Relaxed structures: I4/mmm Bi2O2Se(101) on Fm-3m CeO2(111)

2 cells of Bi2O2Se(101) on 4 of CeO2(111), with [010] along [10-1]; the film is strained by +3.5% and −1.3% in the plane and −0.5% along its normal. The learned potential PET-MAD placed the film on the substrate, for up to three pairs of terminations. DFT then relaxed up to 6 Å on each side of the interface, with the rest of the substrate held and the rest of the film rigid, and the same atoms of each slab alone.

The interface (24 Bi, 24 Ce, 72 O and 12 Se atoms), relaxed in r2SCAN+rVV10:
132
Lattice="3.8341 0 0 0 13.2816 0 0 0 53.76" pbc="T T F"
O 0.004 0.002 6.855
O 1.921 3.322 6.855
O 0.004 6.642 6.855
O 1.921 9.963 6.855
Ce 1.919 1.106 7.61
Ce 0.002 4.427 7.61
Ce 1.919 7.747 7.61
Ce 0.002 11.068 7.61
O 0.002 2.215 8.409
O 1.919 5.535 8.409
O 0.002 8.855 8.409
O 1.919 12.176 8.409
O 1.918 1.107 9.929
O 0.001 4.428 9.929
O 1.918 7.748 9.929
O 0.001 11.069 9.929
Ce 3.832 2.216 10.725
Ce 1.915 5.536 10.725
Ce 3.832 8.856 10.725
Ce 1.915 12.177 10.725
O 0 0 11.5
O 1.917 3.32 11.5
O 0 6.641 11.5
O 1.917 9.961 11.5
O 0 2.214 13.062
O 1.917 5.534 13.062
O 0 8.854 13.062
O 1.917 12.175 13.062
Ce 0 0 13.845
Ce 1.917 3.32 13.845
Ce 0 6.641 13.845
Ce 1.917 9.961 13.845
O 1.917 1.107 14.627
O 0 4.427 14.627
O 1.917 7.748 14.627
O 0 11.068 14.627
O 0 0 16.193
O 1.917 3.32 16.193
O 0 6.641 16.193
O 1.917 9.961 16.193
Ce 1.917 1.107 16.975
Ce 0 4.427 16.975
Ce 1.917 7.748 16.975
Ce 0 11.068 16.975
O 0 2.214 17.758
O 1.917 5.534 17.758
O 0 8.854 17.758
O 1.917 12.175 17.758
O 1.915 1.12 19.324
O 0.006 4.424 19.327
O 1.929 7.744 19.338
O 0.006 11.057 19.318
Ce 0.003 2.227 20.112
Ce 1.932 5.531 20.125
Ce 0.015 8.831 20.117
Ce 1.917 12.182 20.076
O 1.924 3.341 20.926
O 0.025 6.614 20.919
O 1.935 9.965 20.905
O 3.827 13.277 20.87
O 0.004 2.184 22.42
O 0.031 8.819 22.431
O 1.906 12.202 22.391
O 1.954 5.566 22.48
Ce 1.934 10.011 23.159
Ce 3.806 13.274 23.168
Ce 1.946 3.32 23.254
Ce 0.057 6.583 23.282
O 0.043 4.396 23.933
O 3.824 11.07 23.877
O 1.921 1.13 23.982
O 1.97 7.763 24.063
Bi 0.512 1.127 26.381
O 0.267 6.75 26.379
Bi 2.135 8.018 26.413
O 2.237 13.06 26.576
Se 2.194 3.147 27.231
Se 0.313 10.02 27.622
O 0.342 0.337 28.424
O 2.198 6.955 28.37
Bi 0.286 5.838 28.579
Bi 2.267 12.348 28.585
Bi 0.343 2.116 29.932
Bi 2.227 8.824 29.952
O 0.307 7.443 30.2
O 2.25 0.889 30.278
Se 2.23 4.441 31.11
Se 0.324 10.975 31.239
O 0.324 1.449 32.087
O 2.241 8.089 32.087
Bi 2.245 0.225 32.489
Bi 0.328 6.866 32.489
Bi 0.328 3.283 33.519
Bi 2.245 9.924 33.519
O 2.242 2.039 33.923
O 0.325 8.68 33.923
Se 2.237 5.658 34.844
Se 0.32 12.299 34.844
O 0.324 2.667 35.77
O 2.241 9.308 35.77
Bi 2.245 1.443 36.172
Bi 0.328 8.084 36.172
Bi 0.328 4.501 37.202
Bi 2.245 11.142 37.202
O 2.242 3.257 37.606
O 0.325 9.898 37.606
Se 0.32 0.236 38.527
Se 2.237 6.877 38.527
O 0.324 3.885 39.453
O 2.241 10.526 39.453
Bi 2.245 2.661 39.855
Bi 0.328 9.302 39.855
Bi 0.328 5.719 40.885
Bi 2.245 12.36 40.885
O 2.242 4.476 41.289
O 0.325 11.116 41.289
Se 0.32 1.454 42.21
Se 2.237 8.095 42.21
O 0.326 5.064 43.133
O 2.243 11.705 43.133
Bi 2.253 3.735 43.433
Bi 0.336 10.376 43.433
Bi 2.242 0.105 44.758
Bi 0.324 6.746 44.758
O 2.243 5.545 44.981
O 0.326 12.186 44.981
Se 0.335 2.727 45.856
Se 2.252 9.367 45.856
O 0.325 5.931 46.787
O 2.242 12.572 46.787
Bi 2.226 4.662 46.971
Bi 0.309 11.303 46.971

The strained slab of I4/mmm Bi2O2Se(101) alone (24 Bi, 24 O and 12 Se atoms), relaxed in r2SCAN+rVV10:
60
Lattice="3.8341 0 0 0 13.2816 0 0 0 33.6" pbc="T T F"
Bi 0.431 1.221 6.493
Bi 2.351 7.861 6.494
O 0.432 6.593 6.692
O 2.348 13.235 6.692
Se 2.346 3.133 7.584
Se 0.431 9.773 7.584
O 0.431 0.341 8.486
O 2.35 6.982 8.487
Bi 0.433 5.816 8.716
Bi 2.348 12.457 8.717
Bi 0.439 2.177 10.059
Bi 2.361 8.818 10.059
O 2.349 0.828 10.347
O 0.432 7.468 10.347
Se 2.347 4.357 11.301
Se 0.428 10.998 11.301
O 0.433 1.44 12.202
O 2.35 8.08 12.202
Bi 2.354 0.216 12.604
Bi 0.437 6.857 12.604
Bi 0.438 3.274 13.634
Bi 2.355 9.915 13.634
O 2.352 2.03 14.038
O 0.435 8.671 14.038
Se 2.347 5.649 14.959
Se 0.43 12.29 14.959
O 0.433 2.658 15.885
O 2.35 9.299 15.885
Bi 2.354 1.434 16.287
Bi 0.437 8.075 16.287
Bi 0.438 4.492 17.317
Bi 2.355 11.133 17.317
O 2.352 3.248 17.721
O 0.435 9.889 17.721
Se 0.43 0.227 18.642
Se 2.347 6.867 18.642
O 0.433 3.876 19.568
O 2.35 10.517 19.568
Bi 2.354 2.652 19.97
Bi 0.437 9.293 19.97
Bi 0.438 5.71 21
Bi 2.355 12.351 21
O 2.352 4.466 21.404
O 0.435 11.107 21.404
Se 0.43 1.445 22.325
Se 2.347 8.086 22.325
O 0.435 5.055 23.248
O 2.352 11.696 23.248
Bi 2.362 3.726 23.548
Bi 0.445 10.366 23.548
Bi 2.351 0.096 24.873
Bi 0.434 6.737 24.873
O 2.352 5.536 25.096
O 0.435 12.177 25.096
Se 0.445 2.717 25.971
Se 2.362 9.358 25.971
O 0.434 5.922 26.902
O 2.351 12.563 26.902
Bi 2.335 4.653 27.086
Bi 0.418 11.294 27.086
